Relaxed structures from a DFT study of Te on Ge's site at the I3 (T2) stacking fault on (0001) in Ge (P63/mmc)

They can include metastable forms, forms that only their symmetry keeps from distorting, and reference structures, such as a clean host or a free molecule. Many lattices were held, and may come from another functional. Learned potentials proposed many of the starting structures, and made any amorphous part.

A periodic cell with the fault and a point defect at one site (191 Ge and 1 Te atoms), relaxed in r2SCAN:
192
Lattice="11.9986 -6.9274 0 0 13.8548 0 0 0 26.3789" pbc="T T T"
Ge 6.008 -3.46 0.019
Ge 10.007 -3.453 0.008
Ge 0.011 0.006 0.021
Ge 4.011 0.003 0.014
Ge 8.006 0.005 0.021
Ge 2.009 3.472 0.014
Ge 6.008 3.469 0.027
Ge 10 3.466 0.011
Ge 0.008 6.933 0.019
Ge 4.007 6.931 0.021
Ge 8.002 6.928 0.011
Ge 2.013 10.392 0.008
Ge 6.005 -3.46 2.49
Ge 10.004 -3.443 2.474
Ge 0.006 0.004 2.495
Ge 4.013 0.004 2.483
Ge 8.002 0.003 2.492
Ge 2.01 3.474 2.483
Ge 6.009 3.469 2.501
Ge 9.99 3.454 2.478
Ge 0.006 6.93 2.49
Ge 4.004 6.928 2.493
Ge 7.986 6.925 2.478
Ge 2.02 10.385 2.474
Ge 9.981 -5.757 3.272
Ge 4.006 -2.302 3.32
Ge 8.002 -2.305 3.322
Ge 10.002 1.15 3.325
Ge 2.019 1.165 3.312
Ge 6.006 1.159 3.33
Ge 0.01 4.621 3.32
Ge 4.006 4.621 3.331
Ge 8.008 4.623 3.336
Ge 2.005 8.082 3.321
Ge 5.997 8.087 3.325
Ge 0.005 11.522 3.272
Ge 9.961 -5.742 5.732
Ge 0.008 11.497 5.732
Ge 4.016 -2.294 5.792
Ge 8.003 -2.301 5.794
Ge 2.108 1.217 5.788
Ge 6.016 1.159 5.804
Ge 10.009 1.159 5.798
Ge 0.021 4.625 5.792
Ge 4.012 4.63 5.804
Ge 8.008 4.623 5.815
Ge 2.009 8.081 5.794
Ge 6.009 8.088 5.798
Ge 0.044 0.025 6.314
Ge 6.008 -3.459 6.628
Ge 10.013 -3.448 6.612
Ge 8.014 0.003 6.632
Ge 6.007 3.468 6.64
Ge 10.008 3.467 6.645
Ge 0.008 6.932 6.628
Ge 4.009 6.938 6.632
Ge 8.007 6.934 6.645
Ge 2.02 10.396 6.611
Ge 4.042 -0.002 6.67
Ge 2.019 3.501 6.67
Te 11.224 6.48 8.743
Ge 10.019 -3.385 9.085
Ge 7.959 -0.026 9.103
Ge 11.99 -0.011 9.101
Ge 3.941 0.065 9.142
Ge 2.027 3.38 9.142
Ge 9.952 3.352 9.121
Ge 5.997 3.462 9.115
Ge 3.957 6.906 9.103
Ge 7.879 6.943 9.122
Ge 2.078 10.369 9.085
Ge 5.986 10.389 9.101
Ge 4.025 -2.257 9.93
Ge 7.977 -2.317 9.934
Ge 1.779 1.027 9.855
Ge 9.961 1.064 9.944
Ge 5.983 1.151 9.932
Ge 0.058 4.614 9.93
Ge 3.988 4.606 9.932
Ge 7.998 4.618 9.937
Ge 1.982 8.067 9.933
Ge 5.901 8.095 9.945
Ge 9.752 -5.616 10.032
Ge 0.012 11.253 10.032
Ge 2.038 1.177 12.309
Ge 4.002 -2.306 12.385
Ge 8.004 -2.302 12.389
Ge 10.001 1.146 12.394
Ge 6 1.162 12.385
Ge 0.004 4.618 12.385
Ge 4.007 4.615 12.385
Ge 7.991 4.614 12.388
Ge 2.008 8.082 12.389
Ge 5.993 8.088 12.395
Ge 10.024 -5.754 12.456
Ge 0.029 11.558 12.456
Ge 7.991 -4.607 13.228
Ge 10.006 -1.159 13.223
Ge 2.031 -1.105 13.217
Ge 6 -1.149 13.211
Ge 0.059 2.312 13.217
Ge 4.004 2.311 13.226
Ge 8.002 2.303 13.216
Ge 2.006 5.771 13.211
Ge 5.996 5.778 13.216
Ge 9.989 5.767 13.214
Ge 0.006 9.224 13.228
Ge 4 9.245 13.223
Ge 7.999 -4.614 15.703
Ge 6.005 -1.15 15.689
Ge 10.005 -1.157 15.697
Ge 2.01 -1.145 15.691
Ge 0.014 2.313 15.691
Ge 4.016 2.318 15.697
Ge 8.004 2.312 15.692
Ge 2.007 5.775 15.689
Ge 6.004 5.776 15.692
Ge 10.005 5.776 15.693
Ge 0.004 9.234 15.703
Ge 4.001 9.243 15.697
Ge 10.009 -5.766 16.515
Ge 4.007 -2.302 16.52
Ge 8.003 -2.304 16.522
Ge 2.015 1.163 16.521
Ge 6.008 1.157 16.523
Ge 10.001 1.154 16.52
Ge 0.01 4.62 16.52
Ge 4.006 4.624 16.523
Ge 8.005 4.622 16.518
Ge 2.007 8.082 16.522
Ge 6.001 8.084 16.521
Ge 0.011 11.551 16.515
Ge 10.005 -5.771 18.968
Ge 4.005 -2.304 18.971
Ge 8.004 -2.306 18.972
Ge 2.007 1.159 18.971
Ge 6.007 1.155 18.971
Ge 10.003 1.156 18.971
Ge 0.007 4.62 18.971
Ge 4.004 4.625 18.971
Ge 8.004 4.621 18.97
Ge 2.005 8.084 18.972
Ge 6.003 8.084 18.971
Ge 0.005 11.55 18.967
Ge 6.005 -3.46 19.795
Ge 10.006 -3.461 19.794
Ge 0.008 0.004 19.795
Ge 4.007 0.005 19.797
Ge 8.005 0.003 19.799
Ge 2.008 3.467 19.797
Ge 6.004 3.466 19.793
Ge 10.006 3.467 19.794
Ge 0.006 6.93 19.794
Ge 4.006 6.931 19.799
Ge 8.006 6.931 19.794
Ge 2.006 10.395 19.794
Ge 6.006 -3.46 22.266
Ge 10.006 -3.461 22.267
Ge 0.007 0.004 22.269
Ge 4.008 0.005 22.269
Ge 8.006 0.004 22.269
Ge 2.009 3.468 22.269
Ge 6.006 3.467 22.264
Ge 10.006 3.467 22.267
Ge 0.007 6.932 22.266
Ge 4.007 6.931 22.27
Ge 8.006 6.932 22.268
Ge 2.006 10.395 22.267
Ge 10.005 -5.77 23.1
Ge 4.006 -2.305 23.094
Ge 8.005 -2.306 23.096
Ge 2.006 1.158 23.098
Ge 6.007 1.16 23.099
Ge 10.005 1.157 23.097
Ge 0.007 4.622 23.094
Ge 4.008 4.622 23.099
Ge 8.004 4.621 23.093
Ge 2.006 8.085 23.096
Ge 6.005 8.086 23.098
Ge 0.005 11.549 23.099
Ge 10.005 -5.769 25.572
Ge 4.01 -2.306 25.562
Ge 8.003 -2.303 25.565
Ge 2.009 1.16 25.568
Ge 6.008 1.161 25.569
Ge 10.005 1.155 25.566
Ge 0.008 4.625 25.562
Ge 4.01 4.622 25.569
Ge 8.002 4.62 25.561
Ge 2.007 8.082 25.565
Ge 6.003 8.086 25.566
Ge 0.007 11.549 25.571

A periodic cell with the fault and a point defect at one site (191 Ge and 1 Te atoms), relaxed in r2SCAN:
192
Lattice="11.9986 -6.9274 0 0 13.8548 0 0 0 26.3789" pbc="T T T"
Ge 6.004 -3.462 0.017
Ge 10.003 -3.458 0.011
Ge 0.006 0.003 0.021
Ge 4.008 -0.001 0.011
Ge 8.004 0.002 0.016
Ge 2.003 3.47 0.01
Ge 6.005 3.467 0.018
Ge 9.999 3.463 0.011
Ge 0.005 6.929 0.017
Ge 4.005 6.93 0.016
Ge 7.999 6.926 0.011
Ge 2.007 10.392 0.011
Ge 6.004 -3.46 2.486
Ge 10.002 -3.45 2.474
Ge 0.007 0.004 2.493
Ge 4.016 -0.003 2.474
Ge 8.005 0.003 2.483
Ge 2.006 3.479 2.474
Ge 6.007 3.468 2.485
Ge 9.994 3.458 2.474
Ge 0.006 6.93 2.485
Ge 4.005 6.931 2.483
Ge 7.992 6.926 2.474
Ge 2.014 10.387 2.474
Ge 9.989 -5.762 3.286
Ge 4.004 -2.307 3.311
Ge 8.003 -2.304 3.312
Ge 2.022 1.167 3.284
Ge 6.008 1.158 3.311
Ge 10.003 1.154 3.313
Ge 0.005 4.621 3.311
Ge 4.007 4.624 3.311
Ge 8.006 4.622 3.312
Ge 2.006 8.082 3.312
Ge 6.002 8.086 3.313
Ge 0.005 11.532 3.286
Ge 2.054 1.186 5.75
Ge 9.964 -5.744 5.752
Ge 4.011 -2.308 5.783
Ge 8 -2.3 5.781
Ge 6.015 1.162 5.781
Ge 10.005 1.152 5.783
Ge 0.007 4.628 5.783
Ge 4.013 4.629 5.781
Ge 8 4.619 5.784
Ge 2.008 8.079 5.781
Ge 6 8.089 5.783
Ge 0.008 11.501 5.752
Ge 0.014 0.008 6.341
Ge 6.01 -3.459 6.623
Ge 10.003 -3.448 6.615
Ge 4.021 0.002 6.613
Ge 8.007 0.005 6.621
Ge 2.012 3.482 6.613
Ge 6.004 3.467 6.623
Ge 9.999 3.462 6.616
Ge 0.009 6.935 6.622
Ge 4.007 6.932 6.621
Ge 7.997 6.929 6.616
Ge 2.016 10.387 6.615
Ge 6.01 -3.462 9.098
Ge 9.984 -3.4 9.087
Te 0.004 0.003 9.094
Ge 4.06 -0.015 9.085
Ge 8 0.004 9.092
Ge 9.962 3.427 9.088
Ge 2.017 3.525 9.085
Ge 5.998 3.464 9.098
Ge 0.006 6.937 9.098
Ge 4.003 6.927 9.092
Ge 7.948 6.915 9.088
Ge 2.047 10.348 9.086
Ge 4.013 -2.312 9.943
Ge 7.983 -2.287 9.939
Ge 9.999 1.137 9.937
Ge 6.024 1.164 9.938
Ge 0.004 4.632 9.943
Ge 4.02 4.636 9.938
Ge 7.996 4.617 9.944
Ge 2.01 8.058 9.939
Ge 5.984 8.092 9.937
Ge 9.774 -5.632 10.023
Ge 2.236 1.292 10.021
Ge 0.009 11.281 10.023
Ge 9.983 -5.76 12.444
Ge 4.014 -2.314 12.394
Ge 8.001 -2.306 12.39
Ge 2.016 1.164 12.443
Ge 6.001 1.155 12.389
Ge 10.001 1.158 12.389
Ge 0.003 4.634 12.394
Ge 4.001 4.621 12.389
Ge 7.99 4.613 12.395
Ge 2.003 8.083 12.389
Ge 6.003 8.083 12.389
Ge 0.002 11.526 12.444
Ge 7.981 -4.604 13.248
Ge 2.015 -1.163 13.222
Ge 9.996 -1.15 13.222
Ge 6.006 -1.15 13.226
Ge 0.001 2.327 13.222
Ge 4.02 2.321 13.246
Ge 8.001 2.305 13.223
Ge 2.007 5.777 13.226
Ge 5.996 5.777 13.223
Ge 9.987 5.766 13.221
Ge 0.003 9.214 13.249
Ge 4.001 9.232 13.222
Ge 7.988 -4.612 15.724
Ge 11.997 -4.618 15.701
Ge 6 -1.151 15.703
Ge 9.995 -1.156 15.7
Ge 4.008 2.314 15.722
Ge 8 2.307 15.701
Ge 2.003 5.771 15.703
Ge 5.998 5.775 15.701
Ge 9.999 5.773 15.702
Ge 0 9.223 15.724
Ge 3.996 9.234 15.7
Ge 2 12.699 15.701
Ge 9.996 -5.771 16.525
Ge 4.002 -2.311 16.523
Ge 7.997 -2.302 16.536
Ge 9.994 1.149 16.534
Ge 2.001 1.155 16.523
Ge 6.006 1.155 16.536
Ge 0 4.621 16.523
Ge 4.003 4.624 16.536
Ge 7.998 4.618 16.522
Ge 2.005 8.076 16.536
Ge 5.992 8.081 16.534
Ge 0 11.543 16.525
Ge 10.002 -5.771 18.972
Ge 4.003 -2.308 18.972
Ge 8.004 -2.303 18.98
Ge 2.002 1.155 18.971
Ge 6.005 1.154 18.98
Ge 9.998 1.154 18.979
Ge 0.003 4.619 18.972
Ge 4.002 4.623 18.98
Ge 8.003 4.62 18.971
Ge 2.007 8.082 18.979
Ge 5.999 8.08 18.979
Ge 0.004 11.547 18.972
Ge 6.004 -3.462 19.795
Ge 10.003 -3.462 19.797
Ge 0.004 0.002 19.797
Ge 4.003 0.002 19.796
Ge 8.003 0.002 19.809
Ge 2.003 3.465 19.796
Ge 6.003 3.465 19.796
Ge 10.003 3.466 19.795
Ge 0.004 6.93 19.794
Ge 4.004 6.929 19.809
Ge 8.003 6.929 19.795
Ge 2.004 10.393 19.797
Ge 6.003 -3.462 22.266
Ge 10.003 -3.463 22.269
Ge 0.004 0.002 22.27
Ge 4.004 0.002 22.268
Ge 8.003 0.002 22.276
Ge 2.004 3.465 22.268
Ge 6.004 3.465 22.267
Ge 10.004 3.465 22.267
Ge 0.004 6.928 22.266
Ge 4.004 6.929 22.276
Ge 8.004 6.929 22.267
Ge 2.003 10.393 22.269
Ge 10.003 -5.772 23.098
Ge 4.003 -2.308 23.094
Ge 8.001 -2.309 23.098
Ge 2.003 1.156 23.098
Ge 6.003 1.157 23.098
Ge 10.004 1.156 23.097
Ge 0.004 4.62 23.094
Ge 4.004 4.619 23.098
Ge 8.003 4.619 23.094
Ge 2.002 8.082 23.097
Ge 6.004 8.084 23.097
Ge 0.003 11.547 23.098
Ge 10.002 -5.772 25.57
Ge 4.004 -2.309 25.563
Ge 8 -2.307 25.567
Ge 2.004 1.157 25.569
Ge 6.004 1.157 25.567
Ge 10.003 1.154 25.566
Ge 0.003 4.621 25.563
Ge 4.005 4.62 25.567
Ge 8.001 4.619 25.563
Ge 2.003 8.081 25.566
Ge 6.001 8.085 25.566
Ge 0.002 11.547 25.57

A periodic cell with the fault and a point defect at one site (191 Ge and 1 Te atoms), relaxed in r2SCAN:
192
Lattice="11.9986 -6.9274 0 0 13.8548 0 0 0 26.3789" pbc="T T T"
Ge 11.99 -6.921 0.023
Ge 5.993 -3.459 0.03
Ge 9.992 -3.456 0.017
Ge 3.999 0 0.012
Ge 7.994 0.003 0.023
Ge 11.993 0.005 0.022
Ge 1.994 3.474 0.01
Ge 5.993 3.467 0.022
Ge 9.988 3.465 0.01
Ge 3.995 6.931 0.023
Ge 7.99 6.93 0.017
Ge 2.001 10.392 0.013
Ge 11.995 -6.924 2.497
Ge 5.992 -3.459 2.504
Ge 9.99 -3.454 2.486
Ge 4.014 -0.003 2.479
Ge 7.997 0 2.495
Ge 11.994 0.003 2.492
Ge 1.996 3.484 2.476
Ge 5.995 3.467 2.492
Ge 9.98 3.458 2.476
Ge 3.999 6.931 2.495
Ge 7.988 6.931 2.486
Ge 2.01 10.381 2.48
Ge 9.98 -5.762 3.314
Ge 3.99 -2.304 3.338
Ge 7.992 -2.306 3.334
Ge 11.989 -2.307 3.323
Ge 2.018 1.17 3.273
Ge 6.002 1.16 3.326
Ge 9.993 1.154 3.324
Ge 3.996 4.623 3.324
Ge 7.992 4.625 3.323
Ge 11.994 4.594 3.274
Ge 1.996 8.077 3.327
Ge 5.993 8.086 3.333
Ge 2.037 1.185 5.734
Ge 11.991 4.569 5.734
Ge 9.889 -5.71 5.79
Ge 3.99 -2.304 5.817
Ge 7.986 -2.297 5.807
Ge 11.977 -2.303 5.795
Ge 5.988 1.162 5.799
Ge 9.988 1.153 5.796
Ge 3.995 4.627 5.797
Ge 7.983 4.633 5.795
Ge 1.988 8.087 5.799
Ge 5.981 8.087 5.806
Ge 11.956 -6.903 6.316
Ge 5.993 -3.46 6.644
Ge 3.993 0.006 6.646
Ge 7.989 0.012 6.634
Ge 11.991 0.004 6.63
Ge 1.987 3.479 6.615
Ge 5.993 3.469 6.63
Ge 9.98 3.468 6.614
Ge 3.985 6.931 6.634
Ge 1.992 10.394 6.646
Ge 9.981 -3.426 6.672
Ge 7.958 6.926 6.672
Te 0.77 -0.445 8.746
Ge 6 -3.465 9.119
Ge 9.971 -3.546 9.144
Ge 4.121 0.013 9.122
Ge 8.043 -0.019 9.104
Ge 9.919 3.442 9.087
Ge 1.978 3.544 9.088
Ge 6.012 3.461 9.103
Ge 0.009 6.914 9.103
Ge 4.041 6.903 9.104
Ge 8.058 6.991 9.145
Ge 2.045 10.278 9.123
Ge 10.217 -5.898 9.857
Ge 8.008 -2.32 9.933
Ge 11.938 -2.314 9.934
Ge 10.016 1.14 9.935
Ge 6.096 1.167 9.947
Ge 4.019 4.612 9.934
Ge 7.971 4.67 9.933
Ge 2.038 7.99 9.947
Ge 6.015 8.078 9.935
Ge 3.997 11.544 9.938
Ge 2.249 1.312 10.033
Ge 11.984 4.325 10.033
Ge 9.965 -5.752 12.313
Ge 4.009 -2.314 12.389
Ge 7.995 -2.313 12.386
Ge 11.997 -2.309 12.388
Ge 6.009 1.16 12.397
Ge 9.993 1.155 12.39
Ge 3.998 4.625 12.39
Ge 7.999 4.621 12.387
Ge 2.001 8.072 12.396
Ge 6.001 8.09 12.387
Ge 1.979 1.174 12.458
Ge 11.973 4.628 12.458
Ge 7.998 -4.618 13.227
Ge 11.943 -4.616 13.22
Ge 2.011 -1.16 13.216
Ge 6.004 -1.15 13.218
Ge 9.994 -1.157 13.214
Ge 4.01 2.321 13.23
Ge 8 2.318 13.226
Ge 11.994 2.295 13.23
Ge 1.994 5.767 13.226
Ge 5.999 5.779 13.214
Ge 9.969 5.82 13.22
Ge 3.998 9.231 13.218
Ge 7.985 -4.61 15.699
Ge 11.987 -4.615 15.694
Ge 1.996 -1.152 15.695
Ge 5.996 -1.152 15.694
Ge 9.994 -1.153 15.692
Ge 4.002 2.313 15.705
Ge 8 2.315 15.7
Ge 11.997 2.306 15.705
Ge 1.995 5.769 15.7
Ge 5.996 5.777 15.692
Ge 9.991 5.782 15.693
Ge 3.996 9.238 15.695
Ge 9.987 -5.765 16.523
Ge 3.998 -2.307 16.519
Ge 7.996 -2.303 16.525
Ge 11.992 -2.308 16.523
Ge 1.994 1.16 16.516
Ge 6.002 1.156 16.523
Ge 9.995 1.154 16.525
Ge 3.999 4.624 16.525
Ge 7.996 4.625 16.523
Ge 11.992 4.622 16.516
Ge 2.001 8.081 16.523
Ge 5.994 8.084 16.525
Ge 9.992 -5.769 18.973
Ge 3.995 -2.307 18.971
Ge 7.995 -2.304 18.973
Ge 11.992 -2.308 18.973
Ge 1.994 1.156 18.969
Ge 5.996 1.156 18.973
Ge 9.994 1.156 18.975
Ge 3.996 4.621 18.975
Ge 7.994 4.622 18.974
Ge 11.994 4.622 18.969
Ge 1.996 8.083 18.973
Ge 5.992 8.082 18.974
Ge 11.993 -6.924 19.797
Ge 5.997 -3.462 19.795
Ge 9.993 -3.461 19.8
Ge 3.996 0.003 19.796
Ge 7.995 0.003 19.802
Ge 11.995 0.002 19.797
Ge 1.996 3.465 19.796
Ge 5.996 3.466 19.797
Ge 9.996 3.467 19.797
Ge 3.995 6.93 19.802
Ge 7.994 6.931 19.8
Ge 1.995 10.394 19.796
Ge 11.995 -6.924 22.27
Ge 5.997 -3.461 22.267
Ge 9.994 -3.46 22.271
Ge 3.996 0.003 22.269
Ge 7.996 0.003 22.272
Ge 11.996 0.003 22.269
Ge 1.997 3.466 22.27
Ge 5.996 3.466 22.268
Ge 9.997 3.467 22.27
Ge 3.996 6.931 22.272
Ge 7.995 6.931 22.272
Ge 1.996 10.394 22.269
Ge 9.994 -5.77 23.1
Ge 3.997 -2.308 23.095
Ge 7.993 -2.306 23.102
Ge 11.994 -2.306 23.097
Ge 1.995 1.156 23.102
Ge 5.995 1.158 23.099
Ge 9.995 1.156 23.099
Ge 3.996 4.621 23.098
Ge 7.994 4.621 23.097
Ge 11.995 4.621 23.102
Ge 1.995 8.084 23.099
Ge 5.994 8.086 23.102
Ge 9.99 -5.768 25.57
Ge 3.998 -2.309 25.563
Ge 7.99 -2.306 25.572
Ge 11.991 -2.303 25.565
Ge 1.994 1.158 25.573
Ge 5.996 1.159 25.568
Ge 9.992 1.155 25.567
Ge 3.996 4.624 25.567
Ge 7.989 4.621 25.565
Ge 11.993 4.621 25.573
Ge 1.994 8.082 25.568
Ge 5.992 8.088 25.572

A periodic cell with the fault and a point defect at one site (191 Ge and 1 Te atoms), relaxed in r2SCAN:
192
Lattice="11.9986 -6.9274 0 0 13.8548 0 0 0 26.3789" pbc="T T T"
Ge 9.993 -3.478 0.018
Ge 8.009 -0.01 0.009
Ge 11.995 0.002 0.013
Ge 6 3.465 0.01
Ge 9.998 3.461 0.016
Ge 3.995 6.942 0.009
Ge 7.996 6.929 0.016
Ge 1.984 10.394 0.018
Ge 5.999 10.388 0.013
Ge 11.941 6.895 0.098
Ge 4.247 -0.156 2.395
Ge 1.988 3.757 2.395
Ge 6.017 -3.454 2.488
Ge 9.97 -3.521 2.492
Ge 8.097 -0.016 2.477
Ge 5.994 3.461 2.482
Ge 10.005 3.469 2.488
Ge 0.017 6.939 2.488
Ge 8.007 6.931 2.488
Ge 4.034 7.021 2.477
Ge 1.935 10.396 2.492
Ge 0.206 0.119 2.57
Ge 8.01 -2.309 3.324
Ge 11.915 -2.292 3.342
Ge 6.122 1.138 3.306
Ge 10.04 1.171 3.323
Ge 7.996 4.617 3.306
Ge 4.046 4.734 3.306
Ge 11.962 4.696 3.289
Ge 10.048 8.012 3.289
Ge 2.005 8.092 3.324
Ge 6.034 8.11 3.323
Ge 3.973 11.465 3.342
Te 2.773 1.602 3.679
Ge 7.99 -2.314 5.794
Ge 11.976 -2.314 5.813
Ge 5.991 1.149 5.78
Ge 9.988 1.142 5.79
Ge 3.99 4.614 5.78
Ge 7.99 4.614 5.779
Ge 11.976 4.579 5.756
Ge 1.99 8.077 5.794
Ge 5.983 8.08 5.791
Ge 9.953 8.082 5.756
Ge 3.984 11.53 5.813
Ge 1.955 1.129 6.109
Ge 9.98 -3.48 6.631
Ge 7.989 -0.007 6.625
Ge 11.989 0 6.63
Ge 5.991 3.459 6.61
Ge 9.983 3.45 6.62
Ge 3.988 6.923 6.625
Ge 7.979 6.921 6.62
Ge 11.888 6.864 6.636
Ge 1.976 10.384 6.631
Ge 5.994 10.383 6.63
Ge 4.037 -0.031 6.691
Ge 1.991 3.513 6.691
Ge 9.991 -3.471 9.105
Ge 8 -0.005 9.1
Ge 11.993 0 9.105
Ge 5.99 3.459 9.091
Ge 9.99 3.46 9.095
Ge 3.995 6.932 9.1
Ge 7.991 6.922 9.095
Ge 11.98 6.917 9.115
Ge 1.989 10.388 9.105
Ge 5.996 10.387 9.105
Ge 4.017 -0.016 9.155
Ge 1.994 3.487 9.155
Ge 7.993 -2.312 9.933
Ge 11.977 -2.303 9.947
Ge 1.993 1.151 9.929
Ge 6.012 1.157 9.944
Ge 9.993 1.154 9.93
Ge 4.008 4.628 9.944
Ge 7.99 4.613 9.922
Ge 11.987 4.608 9.938
Ge 1.994 8.079 9.932
Ge 5.995 8.078 9.93
Ge 9.984 8.078 9.938
Ge 3.993 11.525 9.948
Ge 7.994 -2.312 12.384
Ge 11.988 -2.309 12.395
Ge 1.992 1.15 12.384
Ge 6.001 1.156 12.392
Ge 9.994 1.153 12.383
Ge 4.002 4.619 12.392
Ge 7.993 4.615 12.377
Ge 11.992 4.612 12.387
Ge 1.995 8.079 12.384
Ge 5.995 8.08 12.383
Ge 9.99 8.08 12.387
Ge 3.995 11.537 12.395
Ge 11.991 -4.622 13.211
Ge 5.995 -1.157 13.21
Ge 9.989 -1.154 13.216
Ge 3.993 2.306 13.209
Ge 7.998 2.309 13.214
Ge 11.993 2.303 13.213
Ge 1.995 5.77 13.21
Ge 5.999 5.772 13.214
Ge 9.991 5.768 13.208
Ge 3.995 9.228 13.216
Ge 7.991 9.235 13.213
Ge 1.993 12.695 13.211
Ge 11.993 -4.622 15.687
Ge 5.995 -1.157 15.685
Ge 9.993 -1.156 15.69
Ge 3.994 2.306 15.685
Ge 7.995 2.307 15.688
Ge 11.994 2.306 15.687
Ge 1.996 5.77 15.685
Ge 5.996 5.771 15.688
Ge 9.993 5.769 15.683
Ge 3.995 9.232 15.69
Ge 7.994 9.235 15.688
Ge 1.994 12.698 15.687
Ge 7.994 -2.311 16.512
Ge 11.995 -2.311 16.511
Ge 1.996 1.152 16.513
Ge 5.995 1.153 16.512
Ge 9.995 1.153 16.514
Ge 3.996 4.616 16.512
Ge 7.996 4.616 16.512
Ge 11.993 4.616 16.511
Ge 1.996 8.079 16.512
Ge 5.996 8.08 16.514
Ge 9.994 8.078 16.511
Ge 3.996 11.544 16.511
Ge 7.993 -2.312 18.962
Ge 11.995 -2.312 18.962
Ge 1.994 1.151 18.965
Ge 5.993 1.152 18.964
Ge 9.993 1.152 18.963
Ge 3.994 4.615 18.964
Ge 7.994 4.616 18.961
Ge 11.992 4.617 18.962
Ge 1.994 8.079 18.962
Ge 5.994 8.079 18.963
Ge 9.994 8.077 18.963
Ge 3.994 11.544 18.962
Ge 9.994 -3.466 19.783
Ge 3.994 -0.002 19.793
Ge 7.995 -0.003 19.787
Ge 11.994 -0.002 19.786
Ge 1.995 3.46 19.793
Ge 5.996 3.462 19.787
Ge 9.993 3.461 19.788
Ge 3.995 6.926 19.787
Ge 7.994 6.924 19.788
Ge 11.995 6.925 19.793
Ge 1.995 10.389 19.783
Ge 5.995 10.389 19.786
Ge 9.991 -3.467 22.253
Ge 3.996 -0.002 22.269
Ge 8.001 -0.002 22.259
Ge 11.995 0 22.257
Ge 1.995 3.462 22.268
Ge 5.998 3.464 22.259
Ge 9.995 3.465 22.258
Ge 3.998 6.931 22.259
Ge 7.997 6.924 22.258
Ge 11.995 6.926 22.266
Ge 1.992 10.388 22.253
Ge 5.997 10.389 22.257
Ge 7.995 -2.312 23.088
Ge 11.986 -2.309 23.082
Ge 1.994 1.152 23.106
Ge 6.001 1.153 23.086
Ge 9.998 1.156 23.087
Ge 3.999 4.622 23.085
Ge 7.996 4.617 23.093
Ge 11.994 4.613 23.09
Ge 1.995 8.081 23.088
Ge 6 8.082 23.087
Ge 9.991 8.081 23.09
Ge 3.993 11.535 23.082
Ge 7.999 -2.318 25.559
Ge 11.976 -2.305 25.552
Ge 1.927 1.113 25.585
Ge 6.008 1.156 25.556
Ge 9.995 1.156 25.557
Ge 4.004 4.626 25.556
Ge 8.001 4.62 25.564
Ge 11.987 4.625 25.556
Ge 1.992 8.088 25.559
Ge 5.998 8.078 25.556
Ge 9.998 8.07 25.557
Ge 3.992 11.525 25.552
Ge 3.987 -0.003 26.329
Ge 1.991 3.455 26.329
